Relaxed structures: Fm-3m TiN(100) on Pm-3m TiRu(110)

3 cells of TiN(100) on 2 of TiRu(110), with [011] along [001]; the film is strained by +2.4% and −3.5% in the plane and +0.4% along its normal. The learned potential PET-MAD placed the film on the substrate, for up to three pairs of terminations. DFT then relaxed up to 6 Å on each side of the interface, with the rest of the substrate held and the rest of the film rigid, and the same atoms of each slab alone.

The interface (18 N, 12 Ru and 30 Ti atoms), relaxed in r2SCAN+rVV10:
60
Lattice="3.0636 0 0 0 8.6652 0 0 0 38.4" pbc="T T F"
Ti 0.006 2.167 7.263
Ti 0.006 6.499 7.263
Ru 1.541 4.33 7.43
Ru 1.541 8.662 7.43
Ti 0.004 -0.001 9.392
Ti 0.004 4.332 9.392
Ru 1.534 2.165 9.458
Ru 1.534 6.498 9.458
Ru 1.533 0 11.628
Ti 3.062 2.166 11.603
Ru 1.533 4.332 11.628
Ti 3.062 6.498 11.603
Ru 1.53 6.497 13.73
Ti 3.062 0.031 13.789
Ru 1.53 2.165 13.762
Ti 3.062 4.299 13.789
Ti 3.061 6.497 15.846
Ru 1.529 0.007 15.91
Ru 1.529 4.321 15.91
Ti 3.061 2.164 16.032
Ru 1.527 6.496 17.831
Ru 1.527 2.163 18.04
Ti 3.058 4.432 18.249
Ti 3.058 8.56 18.248
Ti 1.525 6.493 20.282
N 3.057 4.992 20.426
N 3.057 7.993 20.427
Ti 1.525 0.774 20.631
N 3.057 2.159 20.621
Ti 1.525 3.545 20.63
N 1.524 6.492 22.54
Ti 3.056 5.084 22.629
Ti 3.056 7.9 22.629
N 1.524 0.708 22.657
Ti 3.056 2.159 22.716
N 1.524 3.611 22.657
Ti 1.525 6.492 24.74
Ti 1.525 0.705 24.753
N 3.057 2.159 24.799
Ti 1.525 3.613 24.753
N 3.057 5.051 24.756
N 3.057 7.933 24.757
N 1.526 0.714 26.856
Ti 3.055 2.16 26.884
N 1.526 3.603 26.856
Ti 3.055 5.048 26.884
N 1.526 6.491 26.856
Ti 3.055 7.936 26.884
Ti 1.524 0.714 28.969
N 3.058 2.158 28.988
Ti 1.524 3.603 28.969
N 3.058 5.047 28.988
Ti 1.524 6.491 28.969
N 3.058 7.935 28.988
Ti 3.058 2.158 30.974
Ti 3.058 5.046 30.974
Ti 3.058 7.935 30.974
N 1.528 0.715 31.159
N 1.528 3.604 31.159
N 1.528 6.492 31.159

The strained slab of Fm-3m TiN(100) alone (18 N and 18 Ti atoms), relaxed in r2SCAN+rVV10:
36
Lattice="3.0636 0 0 0 8.6652 0 0 0 24" pbc="T T F"
N 3.053 2.159 6.671
N 3.053 5.048 6.671
N 3.053 7.936 6.671
Ti 1.521 0.715 6.848
Ti 1.521 3.603 6.848
Ti 1.521 6.492 6.848
N 1.521 0.715 8.818
N 1.521 3.603 8.818
N 1.521 6.492 8.818
Ti 3.053 2.159 8.88
Ti 3.053 5.048 8.88
Ti 3.053 7.936 8.88
Ti 1.522 0.715 10.923
Ti 1.522 3.604 10.923
Ti 1.522 6.492 10.923
N 3.053 2.159 10.978
N 3.053 5.048 10.978
N 3.053 7.936 10.978
N 1.523 0.715 13.046
N 1.523 3.603 13.046
N 1.523 6.491 13.046
Ti 3.052 2.16 13.074
Ti 3.052 5.048 13.074
Ti 3.052 7.937 13.074
Ti 1.521 0.714 15.159
N 3.055 2.158 15.178
Ti 1.521 3.603 15.159
N 3.055 5.047 15.178
Ti 1.521 6.491 15.159
N 3.055 7.935 15.178
Ti 3.055 2.158 17.163
Ti 3.055 5.046 17.163
Ti 3.055 7.935 17.163
N 1.525 0.715 17.349
N 1.525 3.604 17.349
N 1.525 6.492 17.349
